Relaxed structures from a DFT study of CH on Se's site in free-standing monolayer 2H-WSe2

They can include metastable forms and reference structures, such as a clean host or a free molecule. Learned potentials proposed many of the starting structures, and made any amorphous part.

A slab (CHSe71W36, charge +2, net moment 1 μB), relaxed in r2SCAN+rVV10:
109
Lattice="19.7951 0 0 -9.8975 17.143 0 0 0 19" pbc="T T F"
Se -0.028 1.92 7.691
Se 3.363 1.919 7.876
Se 6.624 1.901 7.945
Se 16.455 1.893 7.901
Se -1.66 4.803 7.901
Se 1.654 4.782 7.895
Se 4.956 4.774 7.949
Se 14.837 4.767 7.95
Se -0.001 7.644 7.937
Se -6.582 13.313 7.945
Se 9.89 13.321 7.949
Se -8.228 16.128 7.876
Se -4.922 16.175 7.916
Se 4.926 16.179 7.937
Se 8.232 16.177 7.895
Se 9.898 1.908 7.964
Se 13.18 1.903 7.95
Se 8.254 4.767 7.969
Se 11.544 4.762 7.968
Se -3.306 7.634 7.95
Se 3.305 7.627 7.959
Se 6.601 7.621 7.969
Se 9.894 7.621 7.975
Se 13.195 7.621 7.968
Se -4.951 10.474 7.964
Se -1.647 10.484 7.961
Se 1.653 10.479 7.962
Se 4.949 10.476 7.972
Se 8.248 10.472 7.969
Se 11.545 10.468 7.969
Se -3.292 13.325 7.959
Se 0.001 13.333 7.962
Se 3.298 13.329 7.962
Se 6.594 13.324 7.959
Se -1.639 16.189 7.959
Se 1.644 16.184 7.961
H 1.694 0.927 9.43
W -0.009 0.071 9.508
W -1.625 2.843 9.516
W 1.583 2.829 9.507
W 9.901 0.004 9.63
W 13.194 0.003 9.619
W 14.847 2.847 9.6
W 4.965 2.857 9.594
W 8.247 2.856 9.631
W 11.548 2.854 9.632
W -3.291 5.719 9.6
W 0.005 5.717 9.577
W 3.274 5.7 9.602
W 6.595 5.713 9.631
W 9.901 5.716 9.64
W 13.197 5.714 9.63
W -4.945 8.572 9.632
W -1.653 8.572 9.619
W 1.648 8.568 9.622
W 4.951 8.568 9.636
W 8.243 8.574 9.642
W 11.548 8.567 9.64
W -6.598 11.43 9.631
W -3.301 11.423 9.63
W 0.005 11.431 9.631
W 3.296 11.43 9.635
W 6.602 11.427 9.636
W 9.896 11.431 9.631
W -8.24 14.271 9.594
W -4.948 14.293 9.613
W -1.65 14.286 9.628
W 1.65 14.28 9.631
W 4.951 14.289 9.622
W 8.248 14.314 9.602
W -6.575 17.129 9.561
W -3.305 17.139 9.613
W 6.599 17.137 9.577
C -0.057 1.936 10.357
Se 3.263 1.914 11.23
Se 16.548 1.9 11.227
Se -1.619 4.719 11.227
Se 1.603 4.691 11.236
Se -8.274 16.216 11.23
Se 8.285 16.266 11.237
Se 6.587 1.898 11.285
Se 9.897 1.905 11.301
Se 13.212 1.903 11.289
Se 4.926 4.75 11.275
Se 8.244 4.76 11.301
Se 11.554 4.757 11.303
Se 14.865 4.751 11.276
Se -3.29 7.607 11.289
Se -0.003 7.601 11.275
Se 3.287 7.597 11.286
Se 6.593 7.612 11.307
Se 9.896 7.62 11.309
Se 13.204 7.615 11.303
Se -4.95 10.476 11.301
Se -1.647 10.473 11.294
Se 1.648 10.467 11.298
Se 4.947 10.477 11.303
Se 8.251 10.484 11.307
Se 11.547 10.48 11.301
Se -6.599 13.346 11.285
Se -3.305 13.336 11.29
Se -0.002 13.335 11.299
Se 3.306 13.338 11.298
Se 6.611 13.354 11.286
Se 9.896 13.358 11.275
Se -4.965 16.2 11.275
Se -1.655 16.194 11.29
Se 1.654 16.189 11.294
Se 4.963 16.202 11.275

A slab (CHSe71W36, charge +2, net moment 1 μB), relaxed in r2SCAN+rVV10:
109
Lattice="19.7951 0 0 -9.8975 17.143 0 0 0 19" pbc="T T F"
Se 0.003 1.905 7.514
Se 3.31 1.9 7.677
Se 6.601 1.907 7.728
Se 9.899 1.907 7.74
Se 13.19 1.905 7.722
Se 16.479 1.905 7.66
Se -1.651 4.766 7.679
Se 1.653 4.776 7.672
Se 4.958 4.766 7.715
Se 8.251 4.761 7.741
Se 11.544 4.764 7.739
Se 14.842 4.767 7.719
Se -3.302 7.624 7.722
Se 0.001 7.635 7.705
Se 3.302 7.62 7.727
Se 6.601 7.622 7.74
Se 9.9 7.619 7.747
Se 13.196 7.62 7.742
Se -4.948 10.476 7.74
Se -1.651 10.477 7.735
Se 1.65 10.48 7.732
Se 4.952 10.475 7.739
Se 8.248 10.471 7.738
Se 11.548 10.475 7.742
Se -6.596 13.329 7.724
Se -3.299 13.332 7.736
Se 0.001 13.334 7.737
Se 3.295 13.328 7.729
Se 6.596 13.328 7.723
Se 9.901 13.325 7.718
Se -8.244 16.188 7.683
Se -4.933 16.182 7.704
Se -1.647 16.189 7.734
Se 1.644 16.19 7.729
Se 4.94 16.185 7.711
Se 8.239 16.174 7.659
W 16.52 0.013 9.34
W -0.026 0.09 9.285
W -1.579 2.793 9.283
W 1.57 2.818 9.291
W 0.006 5.713 9.349
W 3.307 0.001 9.351
W 6.592 -0.001 9.392
W 9.897 -0.001 9.404
W 13.197 0 9.388
W 4.926 2.86 9.374
W 8.244 2.854 9.405
W 11.555 2.858 9.404
W 14.867 2.85 9.369
W -3.284 5.706 9.373
W 3.291 5.692 9.373
W 6.595 5.713 9.402
W 9.898 5.713 9.413
W 13.2 5.709 9.402
W -4.943 8.567 9.406
W -1.647 8.56 9.392
W 1.646 8.568 9.391
W 4.945 8.568 9.404
W 8.248 8.571 9.412
W 11.55 8.573 9.413
W -6.597 11.434 9.406
W -3.298 11.429 9.405
W 0 11.427 9.403
W 3.299 11.428 9.403
W 6.604 11.434 9.404
W 9.894 11.433 9.402
W -8.25 14.302 9.374
W -4.957 14.294 9.393
W -1.649 14.285 9.403
W 1.655 14.288 9.401
W 4.948 14.285 9.388
W 8.256 14.306 9.369
C 0.014 1.909 10.396
Se 3.211 1.909 11.005
Se 16.583 1.909 11.006
Se -1.607 4.675 10.994
Se 1.611 4.687 11.008
Se 14.873 4.747 11.047
Se 0.002 7.59 11.049
Se 9.898 13.361 11.049
Se 4.983 16.21 11.034
Se -8.302 16.271 10.995
Se 8.293 16.261 11.008
Se 6.568 1.907 11.057
Se 9.9 1.905 11.072
Se 13.226 1.903 11.056
Se 4.928 4.75 11.054
Se 8.241 4.757 11.075
Se 11.555 4.759 11.076
Se -3.285 7.594 11.062
Se 3.285 7.592 11.055
Se 6.591 7.615 11.075
Se 9.9 7.619 11.081
Se 13.205 7.612 11.075
Se -4.947 10.476 11.074
Se -1.648 10.465 11.067
Se 1.649 10.468 11.068
Se 4.95 10.477 11.071
Se 8.249 10.483 11.076
Se 11.546 10.486 11.074
Se -3.308 13.34 11.067
Se 0.003 13.334 11.07
Se 3.306 13.338 11.068
Se -6.613 13.357 11.062
Se 6.612 13.359 11.055
Se -4.971 16.205 11.053
Se -1.657 16.193 11.068
Se 1.658 16.194 11.068
H 0.008 1.905 11.486

A slab (CHSe71W36, charge +1), relaxed in r2SCAN+rVV10:
109
Lattice="19.7951 0 0 -9.8975 17.143 0 0 0 19" pbc="T T F"
Se 0.005 1.905 7.517
Se 3.305 1.898 7.686
Se 6.599 1.908 7.729
Se 9.902 1.906 7.739
Se 13.189 1.904 7.72
Se 16.482 1.908 7.663
Se -1.653 4.766 7.674
Se 1.655 4.782 7.665
Se 4.961 4.764 7.714
Se 8.25 4.76 7.742
Se 11.545 4.766 7.739
Se 14.846 4.766 7.722
Se -3.302 7.626 7.721
Se 0.003 7.633 7.707
Se 3.301 7.619 7.728
Se 6.601 7.624 7.738
Se 9.903 7.619 7.745
Se 13.195 7.619 7.741
Se -4.946 10.475 7.74
Se -1.652 10.477 7.734
Se 1.65 10.484 7.729
Se 4.954 10.475 7.737
Se 8.247 10.47 7.737
Se 11.549 10.478 7.743
Se -6.598 13.33 7.727
Se -3.299 13.335 7.737
Se 0.003 13.333 7.735
Se 3.294 13.327 7.727
Se 6.598 13.331 7.725
Se 9.904 13.325 7.717
Se -8.244 16.193 7.689
Se -4.93 16.181 7.704
Se -1.649 16.188 7.735
Se 1.644 16.193 7.73
Se 4.941 16.185 7.709
Se 8.236 16.172 7.656
W 16.522 0.012 9.338
W -0.036 0.087 9.288
W -1.573 2.799 9.282
W 1.565 2.836 9.293
W 0.006 5.704 9.344
W 6.59 0.002 9.393
W 9.895 0 9.402
W 13.202 0.001 9.386
W 14.863 2.845 9.368
W 4.926 2.861 9.375
W 8.248 2.851 9.404
W 11.557 2.86 9.402
W -3.279 5.71 9.371
W 3.294 5.687 9.37
W 6.594 5.717 9.4
W 9.896 5.713 9.41
W 13.203 5.708 9.4
W -4.945 8.566 9.404
W -1.647 8.559 9.389
W 1.646 8.576 9.388
W 4.945 8.568 9.401
W 8.251 8.569 9.409
W 11.552 8.575 9.411
W -6.593 11.433 9.405
W -3.298 11.432 9.403
W -0.001 11.427 9.4
W 3.301 11.427 9.4
W 6.604 11.436 9.401
W 9.891 11.433 9.4
W -8.253 14.304 9.375
W -4.959 14.296 9.393
W -1.646 14.283 9.402
W 1.655 14.29 9.399
W 4.943 14.286 9.386
W 8.264 14.306 9.368
W -6.58 17.136 9.355
C 0.023 1.902 10.393
Se 3.209 1.909 11
Se 16.586 1.91 11
Se -1.606 4.675 10.993
Se 1.613 4.694 11.01
Se 14.877 4.746 11.042
Se 0.004 7.587 11.04
Se 3.284 7.591 11.049
Se 6.613 13.362 11.048
Se 9.9 13.359 11.048
Se 4.984 16.209 11.031
Se -8.302 16.273 10.993
Se 8.289 16.257 11.01
Se 6.569 1.91 11.055
Se 9.903 1.904 11.069
Se 13.225 1.902 11.055
Se 4.932 4.751 11.052
Se 8.24 4.756 11.07
Se 11.555 4.761 11.072
Se -3.285 7.597 11.059
Se 6.592 7.618 11.071
Se 9.902 7.619 11.077
Se 13.204 7.611 11.072
Se -4.944 10.475 11.071
Se -1.648 10.463 11.063
Se 1.649 10.472 11.065
Se 4.952 10.477 11.066
Se 8.247 10.481 11.072
Se 11.546 10.488 11.07
Se -3.307 13.342 11.064
Se 0.006 13.333 11.067
Se 3.305 13.336 11.064
Se -6.615 13.356 11.059
Se -4.964 16.202 11.057
Se -1.658 16.192 11.065
Se 1.659 16.197 11.063
H 0.02 1.894 11.483

A slab (CHSe71W36, net moment 1 μB), relaxed in r2SCAN+rVV10:
109
Lattice="19.7951 0 0 -9.8975 17.143 0 0 0 19" pbc="T T F"
Se 0.003 1.904 7.518
Se 3.307 1.9 7.684
Se 6.6 1.906 7.732
Se 9.9 1.906 7.744
Se 13.192 1.905 7.726
Se 16.485 1.904 7.671
Se -1.653 4.77 7.676
Se 1.655 4.778 7.671
Se 4.957 4.764 7.72
Se 8.25 4.761 7.746
Se 11.546 4.763 7.744
Se 14.845 4.764 7.724
Se -3.301 7.623 7.726
Se 0.002 7.633 7.711
Se 3.301 7.62 7.731
Se 6.601 7.622 7.744
Se 13.196 7.619 7.745
Se -4.948 10.475 7.744
Se -1.651 10.478 7.738
Se 1.651 10.482 7.735
Se 4.952 10.475 7.743
Se 8.247 10.473 7.744
Se 11.549 10.476 7.747
Se -6.598 13.33 7.73
Se -3.298 13.333 7.74
Se 0.002 13.333 7.74
Se 3.295 13.329 7.734
Se 6.598 13.331 7.73
Se 9.901 13.327 7.721
Se -8.242 16.188 7.685
Se -4.933 16.182 7.708
Se -1.648 16.189 7.739
Se 1.646 16.191 7.737
Se 4.939 16.184 7.712
Se 8.237 16.177 7.668
Se 9.9 7.618 7.751
W 16.511 0.005 9.344
W -0.019 0.089 9.29
W -1.571 2.807 9.286
W 1.566 2.825 9.292
W 0.005 5.705 9.346
W 6.59 0 9.394
W 9.897 0 9.406
W 13.203 0.001 9.391
W 14.865 2.848 9.373
W 4.928 2.858 9.376
W 8.245 2.852 9.407
W 11.556 2.857 9.406
W -3.282 5.705 9.373
W 3.29 5.692 9.374
W 6.592 5.714 9.404
W 9.897 5.712 9.414
W 13.203 5.71 9.403
W -4.943 8.566 9.406
W -1.647 8.563 9.392
W 1.646 8.571 9.392
W 4.945 8.568 9.405
W 8.249 8.571 9.413
W 11.55 8.573 9.414
W -6.596 11.434 9.407
W -3.299 11.43 9.406
W 0 11.427 9.404
W 3.3 11.428 9.404
W 6.601 11.435 9.405
W 9.894 11.435 9.404
W -8.255 14.303 9.376
W -4.955 14.294 9.394
W -1.648 14.285 9.405
W 1.653 14.288 9.403
W 4.947 14.289 9.391
W 8.261 14.306 9.373
W -6.59 17.14 9.353
C 0.012 1.902 10.392
Se 3.208 1.909 11
Se 16.588 1.909 11
Se -1.606 4.678 10.998
Se 1.61 4.688 11.007
Se 14.876 4.746 11.046
Se 0.002 7.587 11.042
Se 4.98 16.207 11.039
Se -8.3 16.27 10.997
Se 8.293 16.262 11.007
Se 6.568 1.907 11.057
Se 9.901 1.904 11.071
Se 13.226 1.903 11.057
Se 4.927 4.748 11.052
Se 8.24 4.757 11.072
Se 11.556 4.759 11.074
Se -3.284 7.594 11.059
Se 3.284 7.591 11.053
Se 6.591 7.616 11.073
Se 9.9 7.618 11.079
Se 13.205 7.612 11.073
Se -4.946 10.475 11.072
Se -1.648 10.465 11.065
Se 1.649 10.469 11.067
Se 4.95 10.476 11.07
Se 8.248 10.484 11.074
Se 11.547 10.487 11.072
Se -3.307 13.34 11.066
Se 0.003 13.333 11.07
Se 3.306 13.338 11.066
Se -6.614 13.358 11.059
Se 6.614 13.361 11.053
Se 9.899 13.361 11.051
Se -4.97 16.204 11.053
Se -1.658 16.194 11.066
Se 1.659 16.195 11.065
H 0.009 1.9 11.482

A slab (CHSe71W36, net moment 1 μB), relaxed in HSE06:
109
Lattice="19.7233 0 0 -9.8616 17.0809 0 0 0 19" pbc="T T F"
Se 0.001 1.897 7.525
Se 3.294 1.893 7.686
Se 6.575 1.9 7.731
Se 9.863 1.899 7.742
Se 13.143 1.898 7.725
Se 16.423 1.897 7.67
Se 4.94 4.747 7.718
Se 8.22 4.744 7.745
Se 11.503 4.746 7.743
Se 14.789 4.747 7.724
Se -1.647 4.752 7.677
Se 1.648 4.762 7.669
Se -3.29 7.596 7.725
Se 0 7.606 7.71
Se 3.289 7.592 7.731
Se 6.577 7.594 7.743
Se 9.864 7.591 7.749
Se 13.147 7.592 7.744
Se -4.931 10.437 7.743
Se -1.646 10.441 7.737
Se 1.644 10.444 7.733
Se 4.933 10.437 7.741
Se 8.217 10.434 7.742
Se 11.506 10.437 7.745
Se -6.575 13.282 7.729
Se -3.287 13.284 7.739
Se 0.001 13.285 7.739
Se 3.282 13.28 7.732
Se 6.574 13.282 7.729
Se 9.865 13.277 7.72
Se -8.213 16.13 7.688
Se -4.915 16.123 7.706
Se -1.642 16.131 7.738
Se 1.639 16.132 7.735
Se 4.92 16.125 7.712
Se 8.206 16.117 7.664
W 16.453 0.004 9.339
W -0.025 0.085 9.287
W -1.572 2.797 9.283
W 1.56 2.819 9.29
W 0.007 5.685 9.343
W 6.565 -0.001 9.39
W 9.86 0 9.401
W 13.153 0.002 9.386
W 8.215 2.842 9.402
W 11.513 2.847 9.401
W 14.81 2.837 9.368
W 4.911 2.851 9.372
W -3.271 5.685 9.37
W 3.279 5.67 9.369
W 6.568 5.693 9.399
W 9.861 5.692 9.409
W 13.153 5.689 9.399
W -4.926 8.535 9.402
W -1.643 8.532 9.387
W 1.639 8.541 9.387
W 4.927 8.537 9.4
W 8.219 8.54 9.408
W 11.508 8.542 9.409
W -6.572 11.393 9.402
W -3.288 11.388 9.401
W 0 11.386 9.399
W 3.288 11.386 9.399
W 6.577 11.392 9.4
W 9.858 11.393 9.399
W -8.227 14.248 9.372
W -4.938 14.243 9.39
W -1.642 14.233 9.4
W 1.646 14.235 9.398
W 4.928 14.236 9.385
W 8.231 14.254 9.368
W -6.563 17.076 9.35
C 0.014 1.895 10.387
Se 3.198 1.903 10.992
Se 6.545 1.9 11.048
Se 13.177 1.897 11.049
Se 16.524 1.901 10.993
Se -1.601 4.663 10.989
Se 1.606 4.674 11.002
Se 4.91 4.733 11.045
Se 14.82 4.729 11.037
Se 0.001 7.56 11.034
Se 3.272 7.564 11.044
Se 6.589 13.311 11.044
Se 9.862 13.311 11.043
Se -4.951 16.144 11.047
Se 4.961 16.148 11.029
Se -8.269 16.209 10.988
Se 8.26 16.2 11.002
Se 9.864 1.897 11.063
Se 8.21 4.74 11.064
Se 11.513 4.741 11.066
Se -3.273 7.568 11.051
Se 6.567 7.588 11.065
Se 9.863 7.591 11.07
Se 13.156 7.585 11.065
Se -4.929 10.437 11.063
Se -1.643 10.427 11.056
Se 1.643 10.431 11.058
Se 4.932 10.439 11.061
Se 8.217 10.445 11.065
Se 11.504 10.448 11.064
Se -6.591 13.309 11.05
Se -3.295 13.292 11.057
Se 0.003 13.284 11.061
Se 3.293 13.289 11.058
Se -1.652 16.135 11.058
Se 1.653 16.136 11.057
H 0.01 1.892 11.475

A slab (CHSe71W36, charge -1), relaxed in r2SCAN+rVV10:
109
Lattice="19.7951 0 0 -9.8975 17.143 0 0 0 19" pbc="T T F"
Se 0.001 1.904 7.519
Se 3.311 1.9 7.68
Se 6.601 1.904 7.735
Se 9.899 1.905 7.75
Se 13.196 1.904 7.735
Se 16.486 1.901 7.68
Se -1.651 4.773 7.68
Se 1.653 4.772 7.68
Se 4.953 4.763 7.727
Se 14.844 4.763 7.727
Se -3.299 7.62 7.735
Se 0.001 7.633 7.715
Se 3.301 7.62 7.735
Se -4.949 10.475 7.75
Se -1.65 10.479 7.743
Se 1.651 10.479 7.744
Se 4.95 10.475 7.75
Se -6.597 13.331 7.735
Se -3.296 13.33 7.743
Se 0.001 13.333 7.746
Se 3.297 13.33 7.744
Se 6.598 13.331 7.735
Se 9.898 13.329 7.727
Se -8.239 16.183 7.68
Se -4.935 16.183 7.715
Se -1.645 16.189 7.743
Se 1.647 16.189 7.744
Se 4.937 16.183 7.715
Se 8.24 16.182 7.68
Se 8.25 4.761 7.751
Se 11.547 4.761 7.752
Se 6.599 7.62 7.752
Se 9.898 7.618 7.757
Se 13.197 7.62 7.751
Se 8.248 10.475 7.751
Se 11.549 10.475 7.752
W 0.001 0.091 9.292
W -1.569 2.81 9.292
W 1.571 2.81 9.292
W 3.296 0.002 9.351
W 9.898 -0.001 9.411
W 13.204 -0.002 9.397
W 16.501 0.002 9.351
W 4.929 2.853 9.378
W 8.243 2.853 9.411
W 11.554 2.853 9.411
W 14.868 2.853 9.378
W -3.285 5.697 9.378
W 0.001 5.709 9.351
W 3.287 5.697 9.378
W 6.592 5.709 9.408
W 9.898 5.712 9.419
W 13.205 5.71 9.408
W -4.942 8.567 9.411
W -1.644 8.566 9.397
W 1.646 8.565 9.397
W 4.943 8.567 9.411
W 8.247 8.572 9.419
W 11.55 8.572 9.419
W -6.597 11.435 9.411
W -3.298 11.428 9.411
W 0.001 11.427 9.41
W 3.3 11.428 9.411
W 6.599 11.435 9.411
W 9.898 11.436 9.408
W -8.255 14.305 9.378
W -4.95 14.292 9.397
W -1.649 14.286 9.409
W 1.651 14.286 9.41
W 4.952 14.292 9.397
W 8.257 14.305 9.378
W -3.305 17.141 9.397
C 0.001 1.904 10.391
Se 3.208 1.908 11.003
Se 16.589 1.908 11.003
Se -1.606 4.68 11.003
Se 1.607 4.679 11.003
Se 0.001 7.587 11.048
Se -4.975 16.206 11.048
Se 4.977 16.206 11.048
Se -8.296 16.268 11.003
Se 8.298 16.268 11.003
Se 6.568 1.904 11.06
Se 9.898 1.903 11.075
Se 13.229 1.904 11.06
Se 4.922 4.745 11.053
Se 14.874 4.746 11.053
Se 8.24 4.756 11.077
Se 11.557 4.757 11.077
Se -3.282 7.591 11.06
Se 3.284 7.591 11.06
Se 6.59 7.613 11.077
Se 9.898 7.618 11.082
Se 13.206 7.613 11.077
Se -4.947 10.476 11.075
Se -1.648 10.466 11.07
Se 1.649 10.466 11.07
Se 4.949 10.476 11.075
Se 8.249 10.486 11.077
Se 11.548 10.486 11.076
Se -3.306 13.339 11.07
Se 0.001 13.333 11.074
Se 3.308 13.339 11.07
Se -6.613 13.36 11.06
Se 6.615 13.36 11.06
Se 9.898 13.364 11.053
Se -1.658 16.194 11.07
Se 1.66 16.194 11.07
H 0.001 1.904 11.481

A slab (CHSe71W36, charge -1), relaxed in HSE06:
109
Lattice="19.7233 0 0 -9.8616 17.0809 0 0 0 19" pbc="T T F"
Se 0.001 1.898 7.525
Se 3.298 1.894 7.681
Se 6.576 1.898 7.735
Se 9.861 1.899 7.749
Se 13.147 1.898 7.734
Se 16.425 1.894 7.679
Se 4.935 4.747 7.728
Se 14.789 4.747 7.726
Se -1.645 4.756 7.68
Se 1.646 4.756 7.681
Se -3.288 7.593 7.735
Se 0 7.607 7.715
Se 3.289 7.593 7.735
Se -4.932 10.438 7.749
Se -1.645 10.442 7.743
Se 1.645 10.442 7.743
Se 4.932 10.438 7.749
Se -6.574 13.283 7.735
Se -3.284 13.282 7.743
Se 0 13.285 7.746
Se 3.284 13.282 7.743
Se 6.574 13.283 7.734
Se 9.862 13.281 7.727
Se -8.208 16.125 7.681
Se -4.917 16.124 7.715
Se -1.64 16.131 7.743
Se 1.639 16.131 7.743
Se 4.917 16.124 7.714
Se 8.21 16.124 7.68
Se 8.219 4.745 7.752
Se 11.504 4.745 7.751
Se 6.575 7.592 7.752
Se 9.862 7.592 7.757
Se 13.148 7.593 7.751
Se 8.217 10.437 7.751
Se 11.506 10.438 7.751
W 3.285 0.002 9.347
W 16.439 0.002 9.346
W 0.001 0.09 9.289
W -1.567 2.802 9.288
W 1.566 2.802 9.29
W 0 5.69 9.347
W 6.568 -0.001 9.393
W 9.862 0 9.406
W 13.155 -0.001 9.392
W 4.91 2.845 9.375
W 8.212 2.844 9.407
W 11.511 2.844 9.406
W 14.813 2.845 9.373
W -3.275 5.677 9.374
W 3.275 5.677 9.375
W 6.568 5.69 9.405
W 9.862 5.692 9.415
W 13.156 5.69 9.404
W -4.925 8.537 9.407
W -1.639 8.535 9.393
W 1.64 8.535 9.393
W 4.926 8.537 9.407
W 8.217 8.541 9.415
W 11.507 8.541 9.415
W -6.575 11.394 9.407
W -3.287 11.387 9.407
W 0 11.386 9.405
W 3.287 11.387 9.407
W 6.575 11.394 9.407
W 9.862 11.395 9.405
W -4.933 14.24 9.393
W -1.644 14.234 9.405
W 1.644 14.234 9.405
W 4.933 14.24 9.392
W -8.226 14.253 9.374
W 8.226 14.253 9.374
C 0 1.898 10.387
Se 3.197 1.901 10.996
Se 16.525 1.901 10.995
Se -1.602 4.665 10.995
Se 1.601 4.665 10.996
Se 4.904 4.729 11.046
Se 14.819 4.729 11.045
Se 0 7.561 11.04
Se 9.862 13.316 11.046
Se -4.957 16.147 11.04
Se 4.958 16.147 11.039
Se -8.265 16.208 10.995
Se 8.266 16.208 10.995
Se 6.543 1.898 11.052
Se 9.862 1.897 11.067
Se 13.18 1.898 11.051
Se 8.209 4.74 11.069
Se 11.515 4.74 11.068
Se -3.272 7.564 11.051
Se 3.272 7.565 11.052
Se 6.566 7.586 11.069
Se 9.862 7.591 11.075
Se 13.158 7.586 11.068
Se -4.93 10.438 11.067
Se -1.643 10.428 11.062
Se 1.643 10.429 11.062
Se 4.931 10.439 11.067
Se 8.219 10.449 11.069
Se 11.505 10.449 11.069
Se -6.59 13.312 11.051
Se -3.295 13.291 11.062
Se 0 13.285 11.066
Se 3.295 13.291 11.061
Se 6.59 13.312 11.051
Se -1.652 16.136 11.062
Se 1.653 16.136 11.061
H -0.004 1.899 11.475

A slab (CHSe71W36, charge -2, net moment 1 μB), relaxed in r2SCAN+rVV10:
109
Lattice="19.7951 0 0 -9.8975 17.143 0 0 0 19" pbc="T T F"
Se 0.002 1.905 7.518
Se 3.313 1.902 7.683
Se 6.601 1.905 7.743
Se 13.196 1.904 7.744
Se 16.484 1.901 7.684
Se -1.651 4.774 7.687
Se 1.652 4.776 7.686
Se 4.953 4.763 7.738
Se 14.843 4.763 7.738
Se -3.301 7.62 7.742
Se 0.001 7.636 7.726
Se 3.302 7.62 7.742
Se -6.596 13.331 7.742
Se 6.597 13.331 7.742
Se 9.898 13.33 7.738
Se -8.238 16.183 7.686
Se -4.934 16.182 7.723
Se 4.936 16.182 7.723
Se 8.239 16.182 7.685
Se 9.898 1.907 7.763
Se 8.25 4.762 7.763
Se 11.546 4.763 7.763
Se 6.599 7.62 7.764
Se 9.898 7.619 7.768
Se 13.197 7.621 7.764
Se -4.948 10.474 7.761
Se -1.649 10.48 7.755
Se 1.65 10.48 7.755
Se 4.95 10.474 7.761
Se 8.247 10.476 7.765
Se 11.549 10.476 7.765
Se -3.296 13.331 7.755
Se 0 13.333 7.756
Se 3.297 13.331 7.755
Se -1.645 16.19 7.755
Se 1.646 16.19 7.755
W 0 0.095 9.292
W -1.567 2.809 9.292
W 1.569 2.81 9.292
W 3.295 0.005 9.354
W 6.59 0.001 9.404
W 9.898 -0.001 9.419
W 13.206 0.001 9.404
W 16.501 0.004 9.354
W 14.868 2.85 9.384
W 4.928 2.85 9.383
W 8.237 2.855 9.42
W 11.559 2.855 9.42
W -3.284 5.701 9.384
W 0.001 5.708 9.355
W 3.284 5.7 9.384
W 6.592 5.709 9.417
W 9.898 5.715 9.428
W 13.204 5.709 9.417
W -4.938 8.566 9.42
W -1.65 8.565 9.404
W 1.651 8.565 9.404
W 4.939 8.565 9.42
W 8.25 8.57 9.428
W 11.546 8.571 9.428
W -6.595 11.439 9.42
W -3.298 11.427 9.42
W 0.001 11.431 9.418
W 3.299 11.427 9.42
W 6.597 11.439 9.42
W 9.898 11.438 9.417
W -8.252 14.307 9.384
W -4.954 14.292 9.404
W -1.647 14.286 9.418
W 1.648 14.285 9.418
W 4.955 14.292 9.404
W 8.254 14.306 9.384
C 0 1.904 10.391
Se 3.205 1.91 11.004
Se 16.592 1.909 11.004
Se -1.605 4.678 11.003
Se 1.606 4.678 11.003
Se 0.001 7.587 11.049
Se -8.298 16.271 11.002
Se 8.3 16.271 11.003
Se 6.565 1.904 11.066
Se 9.898 1.905 11.079
Se 13.231 1.904 11.066
Se 4.92 4.744 11.056
Se 14.876 4.744 11.056
Se 8.239 4.758 11.083
Se 11.556 4.758 11.083
Se -3.283 7.59 11.068
Se 3.284 7.589 11.068
Se 6.589 7.613 11.082
Se 9.898 7.619 11.091
Se 13.207 7.614 11.082
Se -4.947 10.475 11.081
Se -1.647 10.466 11.075
Se 1.648 10.466 11.075
Se 4.948 10.475 11.081
Se 8.248 10.488 11.082
Se 11.548 10.488 11.081
Se -3.307 13.34 11.075
Se 0 13.334 11.082
Se 3.309 13.34 11.075
Se -6.613 13.362 11.067
Se 6.615 13.362 11.067
Se 9.898 13.368 11.055
Se -4.978 16.207 11.051
Se -1.659 16.196 11.075
Se 1.66 16.196 11.075
Se 4.979 16.207 11.051
H 0.006 1.903 11.482
